Relaxed structures: P63/mmc V2AlC(0001) on R-3 CaMgC2O6(21-34)

10 cells of V2AlC(0001) on 1 of CaMgC2O6(21-34), with [11-20] along [01-1-1]; the film is strained by +4.1% and −3.8% in the plane and +0.0% along its normal. The learned potential PET-MAD placed the film on the substrate, for up to three pairs of terminations. DFT then relaxed up to 6 Å on each side of the interface, with the rest of the substrate held and the rest of the film rigid, and the same atoms of each slab alone.

The strained slab of P63/mmc V2AlC(0001) alone (20 Al, 20 C and 40 V atoms), relaxed in r2SCAN+rVV10:
80
Lattice="5.9474 0 0 -2.0748 12.0924 0 0 0 24" pbc="T T F"
V 2.702 0.085 6.518
V 5.676 0.085 6.518
V 1.098 2.503 6.518
V 4.072 2.503 6.518
V -0.506 4.922 6.518
V 2.467 4.922 6.518
V 0.863 7.34 6.518
V 3.836 7.34 6.518
V -0.742 9.759 6.518
V 2.232 9.759 6.518
C 2.611 1.719 7.565
C 5.584 1.719 7.565
C 1.006 4.137 7.565
C 3.98 4.138 7.565
C -0.599 6.556 7.566
C 2.375 6.556 7.566
C 0.771 8.975 7.565
C 3.745 8.975 7.566
C -0.834 11.393 7.565
C 2.14 11.393 7.565
V 1.156 0.926 8.719
V 4.13 0.926 8.719
V -0.449 3.345 8.719
V 2.525 3.345 8.719
V 0.921 5.763 8.719
V 3.894 5.763 8.719
V -0.684 8.182 8.719
V 2.29 8.182 8.719
V 0.686 10.6 8.719
V 3.659 10.6 8.719
Al 2.652 0.158 10.877
Al 5.626 0.158 10.877
Al 1.048 2.576 10.877
Al 4.022 2.576 10.877
Al -0.557 4.995 10.877
Al 2.417 4.995 10.877
Al 0.813 7.413 10.877
Al 3.786 7.413 10.877
Al -0.792 9.832 10.877
Al 2.182 9.832 10.877
V 1.149 0.942 13.027
V 4.123 0.942 13.027
V -0.455 3.36 13.027
V 2.519 3.36 13.027
V 0.914 5.779 13.027
V 3.888 5.779 13.027
V -0.69 8.197 13.027
V 2.283 8.197 13.027
V 0.679 10.616 13.027
V 3.653 10.616 13.027
C 2.6 1.739 14.158
C 5.574 1.739 14.158
C 0.996 4.158 14.158
C 3.97 4.158 14.158
C -0.608 6.576 14.158
C 2.365 6.576 14.158
C 0.761 8.995 14.158
C 3.735 8.995 14.158
C -0.844 11.413 14.158
C 2.13 11.413 14.158
V 2.683 0.117 15.278
V 5.657 0.117 15.278
V 1.078 2.535 15.278
V 4.052 2.535 15.278
V -0.526 4.954 15.278
V 2.448 4.954 15.278
V 0.843 7.372 15.278
V 3.817 7.372 15.278
V -0.761 9.791 15.278
V 2.213 9.791 15.278
Al 1.17 0.906 17.48
Al 4.144 0.906 17.48
Al -0.434 3.325 17.48
Al 2.539 3.325 17.48
Al 0.935 5.743 17.48
Al 3.909 5.743 17.48
Al -0.669 8.161 17.48
Al 2.304 8.161 17.48
Al 0.7 10.58 17.48
Al 3.673 10.58 17.48
